Relaxed point defects in InAlP2 (P-4m2)

Each is one defect in a periodic cell, named by the atoms that it adds and removes. Nearby atoms may have rearranged, and its site needn't be the most stable one. Unless it was free, the lattice is the bulk crystal's, which may come from another functional.

One interstitial Fe atom (Al12FeIn12P24, charge +3, atomic moments summing to 4.3 μB), relaxed in HSE06:
49
Lattice="-4.0166 -8.0331 -5.6935 4.0166 -8.0331 5.6935 -8.0331 4.0166 5.6935" pbc="T T T"
Al -2.024 -10.024 -2.848
Al -6.055 -6.043 -2.844
Al -2.002 -6.033 -2.717
P -2.052 -12.043 -1.584
P -6.004 -8.034 -1.579
P -5.953 -4.03 -1.589
P -2.012 -8.052 -1.526
P -2.004 -4.013 -1.522
In -0.138 -11.915 -0.006
In -4.029 -8.026 -0.001
In -0.012 -8.009 0.022
In -7.876 -4.165 -0.003
In -3.998 -4.037 0.037
In 0.003 -4.041 0.019
In -0.123 -0.141 -0.015
P 0.095 -14.065 1.476
P -3.998 -10.039 1.527
P -8.106 -2.015 1.484
P -4.032 -2.007 1.53
P -0.007 -10.007 1.579
P -8.029 -6.091 1.581
P -4.02 -6.051 1.569
P 0 -6.024 1.562
P -0.015 -2.043 1.569
Al -6.017 -10.037 2.723
Al -6.01 -5.986 2.838
Al -2.004 -6.006 2.844
Al -2.036 -2.017 2.849
Al 1.998 -10.063 2.861
Al -2.025 -10.033 2.852
Al -5.978 -2.012 2.868
P -1.976 -8.022 4.123
P 1.97 -8.035 4.113
P -2.024 -4.013 4.134
P -6.044 -0.002 4.146
P -6.007 -11.966 4.215
P -6.016 -8.119 4.228
P -6.057 -4.015 4.155
Fe -6.018 -10.042 5.712
In -0.003 -8.028 5.706
In -3.874 -7.886 5.713
In -4.016 -3.987 5.668
In -0.032 -4 5.671
In -3.998 -0.021 5.652
P 0.008 -5.996 7.226
P -4.03 -1.999 7.226
P -4.009 -5.952 7.287
Al -1.979 -6.062 8.527
Al -6.025 -2.004 8.528

One interstitial Fe atom (Al12FeIn12P24, charge +2, atomic moments summing to 3.6 μB), relaxed in HSE06:
49
Lattice="-4.0166 -8.0331 -5.6935 4.0166 -8.0331 5.6935 -8.0331 4.0166 5.6935" pbc="T T T"
Al -2.021 -10.033 -2.849
Al -6.043 -6.041 -2.842
Al -2.008 -6.033 -2.742
P -2.049 -12.043 -1.569
P -6.009 -8.04 -1.569
P -5.963 -4.026 -1.582
P -2.011 -8.053 -1.531
P -2.002 -4.012 -1.527
In -0.108 -11.942 -0.005
In -4.024 -8.024 0.002
In -0.007 -8.01 0.014
In -7.905 -4.137 -0.007
In -3.999 -4.033 0.026
In 0.008 -4.042 0.011
In -0.099 -0.116 -0.012
P 0.054 -14.064 1.512
P -4.007 -10.036 1.534
P -8.073 -2.012 1.512
P -4.033 -2.009 1.536
P -0.007 -10.011 1.569
P -8.032 -6.074 1.569
P -4.014 -6.04 1.565
P 0.005 -6.024 1.561
P -0.011 -2.042 1.561
Al -6.021 -10.037 2.766
Al -2.022 -10.034 2.847
Al -6.014 -6.006 2.837
Al -2 -6.009 2.846
Al -2.03 -2.017 2.844
Al 1.997 -10.057 2.858
Al -5.994 -2.01 2.866
P -1.977 -8.025 4.127
P 1.973 -8.037 4.124
P -6.049 -4.021 4.147
P -2.02 -4.011 4.139
P -6.036 0.006 4.14
P -6.011 -12.012 4.177
P -6.02 -8.073 4.183
Fe -6.011 -10.04 5.717
In -0.002 -8.028 5.708
In -3.903 -7.909 5.703
In -4.019 -3.993 5.675
In -0.026 -4.006 5.685
In -4.003 -0.016 5.662
P 0.009 -6.005 7.236
P -4.028 -2.001 7.229
P -4.019 -5.969 7.272
Al -1.99 -6.041 8.526
Al -6.022 -2.004 8.537

One interstitial Fe atom (Al12FeIn12P24, charge +1, atomic moments summing to 2.9 μB), relaxed in HSE06:
49
Lattice="-4.0166 -8.0331 -5.6935 4.0166 -8.0331 5.6935 -8.0331 4.0166 5.6935" pbc="T T T"
Al -2.014 -10.034 -2.852
Al -6.016 -6.036 -2.84
Al -1.993 -6.032 -2.809
P -2.047 -12.045 -1.569
P -6.012 -8.039 -1.556
P -5.986 -4.022 -1.562
P -2.018 -8.043 -1.546
P -2.009 -4.019 -1.547
In -0.086 -11.967 -0.008
In -4.019 -8.033 0.008
In -0.007 -8.018 -0.004
In -7.952 -4.091 0.004
In -3.999 -4.026 0.016
In -0.078 -0.087 -0.011
P 0.029 -14.058 1.508
P -0.004 -6.023 1.547
P -8.042 -2.011 1.55
P -4.011 -2.009 1.541
P -4.017 -10.038 1.555
P -0.01 -10.015 1.559
P -8.027 -6.058 1.563
P -4.012 -6.034 1.559
P -0.007 -2.036 1.555
Al 2 -10.054 2.849
Al -6.027 -10.036 2.823
Al -6.012 -6.009 2.846
Al 2.003 -6.023 2.838
Al -5.997 -2.005 2.849
Al -2.019 -10.037 2.854
Al -2.003 -6.016 2.851
Al -2.015 -2.017 2.853
P -1.992 -8.028 4.142
P 1.978 -8.037 4.124
P -6.035 -4.01 4.144
P -6.025 0.001 4.143
P -6.026 -12.044 4.164
P -6.032 -8.038 4.16
P -2.016 -4.016 4.151
Fe -6.005 -10.042 5.675
In -3.952 -7.957 5.704
In 0 -8.028 5.707
In -4.022 -4.003 5.69
In -0.017 -4.008 5.7
In -8.031 -0.014 5.688
In -4.006 -0.013 5.682
P 0.017 -6.015 7.244
P -4.024 -2.006 7.243
P -4.012 -5.99 7.264
Al -1.988 -6.036 8.536

One interstitial Fe atom (Al12FeIn12P24, atomic moments summing to 2.5 μB), relaxed in HSE06:
49
Lattice="-4.0166 -8.0331 -5.6935 4.0166 -8.0331 5.6935 -8.0331 4.0166 5.6935" pbc="T T T"
Al -6.033 -6.049 -2.867
P -2.046 -12.036 -1.564
P -6.019 -8.042 -1.551
P -2.015 -8.035 -1.557
P -5.985 -4.035 -1.574
P -1.998 -4.02 -1.558
In -0.081 -11.977 0.005
In -4.016 -8.041 0.006
In -7.965 -4.104 -0.018
In -3.995 -4.03 -0.001
P 0.008 -14.007 1.549
P 0.001 -6.008 1.55
P -8.05 -2.024 1.517
P -4.015 -2.017 1.538
P -0.003 -1.999 1.538
P -4.024 -10.041 1.567
P -0.01 -9.998 1.556
P -8.016 -6.061 1.569
P -4.014 -6.035 1.556
Al -10.048 -6.013 2.833
Al -2.004 -6.017 2.849
Al -10.043 -2.016 2.842
Al -6.027 -2.008 2.826
Al -2.01 -2.012 2.843
Al -6.026 -10.053 2.88
Al -2.017 -10.041 2.852
Al 1.998 -10.04 2.855
Al -6.006 -6.039 2.875
P -5.987 -12.078 4.142
P -1.984 -8.029 4.138
P 2.007 -8.024 4.145
P -6.035 -4.011 4.134
P -2.015 -4.012 4.148
P -6.026 -0.016 4.145
P -6.036 -8.058 4.175
Fe -6.005 -10.043 5.717
In -3.953 -7.977 5.7
In 0.009 -8.033 5.705
In -8.039 -3.986 5.683
In -4.027 -4.004 5.688
In -0.018 -4.01 5.71
In -8.03 0.007 5.688
In -4.009 -0.022 5.694
P -4.034 -6.001 7.249
P -0.023 -6.024 7.246
P -4.011 -2.017 7.256
Al -2.026 -6.044 8.55
Al -6.022 -2.003 8.54
In -4.022 -4.022 11.376

One interstitial Fe atom (Al12FeIn12P24, charge -1, atomic moments summing to 2 μB), loosely relaxed in HSE06:
49
Lattice="-4.0166 -8.0331 -5.6935 4.0166 -8.0331 5.6935 -8.0331 4.0166 5.6935" pbc="T T T"
Al -2.044 -10.02 -2.855
Fe -4.003 -7.97 -2.855
Al -2.051 -6.066 -2.86
Al -5.961 -6.069 -2.849
P -2.036 -12.044 -1.574
P -5.999 -4.046 -1.556
P -2.029 -4.033 -1.574
P -6.024 -8.05 -1.493
P -2.017 -8.053 -1.516
In 0.011 -7.998 0.017
In -8.008 -4.024 -0.009
In -4.004 -4.013 0.005
In -0.02 -4.015 -0.03
In -4.017 -8.037 0.09
P 0.01 -14.026 1.454
P -0.007 -10.031 1.54
P -0.016 -1.983 1.515
P -4.007 -10.069 1.572
P -8.043 -6.009 1.564
P -4.01 -6.002 1.577
P -0.011 -5.989 1.56
P -8.048 -2.032 1.555
P -4.004 -2.009 1.56
Al -6.023 -10.053 2.85
Al 2.003 -6.021 2.841
Al -6.028 -2.016 2.832
Al -1.996 -10.063 2.864
Al -6.029 -6.022 2.851
Al -2.008 -6.022 2.874
Al -1.987 -1.992 2.859
P -5.994 -12.072 4.122
P -6.015 -8.037 4.138
P 1.981 -8.047 4.101
P -6.03 -4.014 4.145
P -6.026 -0.009 4.134
P -2.004 -8.046 4.151
P -1.994 -4.012 4.157
In -8.052 -7.976 5.644
In -4.015 -8.056 5.704
In 0.011 -8.044 5.701
In -4.01 -4.019 5.688
In 0.009 -4.037 5.708
In -4.048 0.015 5.718
P -4.011 -6.032 7.234
P -4.015 -2.015 7.242
P 0.038 -6.047 7.251
Al -6.029 -6.047 8.521
Al -1.986 -6.044 8.52
In -4.019 -3.991 11.289

One interstitial Fe atom (Al12FeIn12P24, charge +4), relaxed in HSE06:
49
Lattice="-4.0166 -8.0331 -5.6935 4.0166 -8.0331 5.6935 -8.0331 4.0166 5.6935" pbc="T T T"
P -3.997 -6.151 -4.04
Fe -4.013 -8.026 -2.852
Al -6.134 -5.917 -2.853
P -5.895 -8.036 -1.664
P -2.128 -8.038 -1.646
P -2.054 -12.101 -1.542
P -6.022 -3.993 -1.529
P -2.018 -3.969 -1.531
In -8.02 -3.989 0.013
In -4.029 -4.015 0.005
In -4.02 -8.034 0.213
P -7.975 -5.999 1.536
P -7.985 -1.989 1.533
P -4.047 -2.006 1.521
P -4.022 -10.097 1.567
P -0.027 -10.106 1.578
P -4.03 -5.974 1.582
P -0.024 -5.954 1.571
P 0.001 -1.885 1.648
Al -6.022 -10.049 2.85
Al -9.934 -6.13 2.841
Al -2.122 -2.122 2.841
Al -6.014 -2.019 2.848
Al -9.912 -1.906 2.843
Al -2.035 -10.039 2.875
Al -6.02 -6.045 2.887
Al -2.036 -6.033 2.874
P -5.96 -12.052 4.123
P -2.006 -8.035 4.13
P 1.942 -8.035 4.103
P -6.085 -4.022 4.141
P -5.925 0.027 4.101
P -5.987 -8.068 4.154
P -2.05 -4.047 4.164
In -8.028 -7.933 5.565
In -7.974 -0.096 5.554
In -3.981 -8.016 5.691
In -0.028 -8.034 5.685
In -4.058 -4.047 5.698
In -0.046 -4.017 5.684
In -7.935 -4.018 5.822
In -4.093 -0.017 5.813
P -4.011 -6.031 7.234
P -0.022 -6.023 7.2
P -3.993 -2.051 7.235
Al -5.996 -6.019 8.509
Al -2.001 -5.997 8.502
Al -6.007 -2.02 8.511
In -4.017 -4.017 11.16

One interstitial Fe atom (Al12FeIn12P24, charge -2), loosely relaxed in HSE06:
49
Lattice="-4.0166 -8.0331 -5.6935 4.0166 -8.0331 5.6935 -8.0331 4.0166 5.6935" pbc="T T T"
In -4.023 -8.033 -5.67
Fe -4.003 -7.994 -2.854
Al -5.972 -6.069 -2.857
Al -2.063 -6.088 -2.852
Al -2.069 -9.983 -2.845
P -2.029 -12.024 -1.564
P -6.053 -8.041 -1.577
P -1.955 -8.041 -1.55
P -2.018 -4.05 -1.567
P -6.029 -4.041 -1.561
In -4.009 -8.017 -0.055
In -7.988 -8.021 0.032
In -0.019 -8.026 0.047
In -8.026 -4.019 0.006
In -4.015 -4.016 -0.016
P 0.001 -14.031 1.532
P -4.017 -10.029 1.525
P -4.023 -6.026 1.536
P -4.008 -2.013 1.543
P -0.012 -2.034 1.55
P 0.008 -10.071 1.552
P -8.055 -6.009 1.571
P 0.001 -5.989 1.561
P -8.044 -2.015 1.561
Al -6.013 -10.053 2.847
Al -2.011 -10.067 2.837
Al -6.03 -6.014 2.84
Al -2.017 -6.014 2.842
Al -6.017 -2.014 2.838
Al -1.976 -1.972 2.837
Al 2.007 -10.068 2.858
Al 1.998 -6.015 2.869
P -6.009 -8.033 4.136
P -2.007 -8.042 4.127
P 2.007 -8.044 4.136
P -2.013 -4.005 4.138
P -5.986 -0.01 4.145
P -6.024 -12.059 4.154
P -6.036 -4.015 4.158
In -8.044 -8.056 5.661
In -4.008 -8.046 5.703
In 0.004 -8.037 5.696
In -4.01 -4.014 5.693
In -0.005 -4.019 5.691
In -8.031 0.027 5.658
P 0.022 -6.027 7.237
P -4.009 -6.028 7.251
P -4.02 -2.017 7.262
Al -1.981 -6.034 8.542
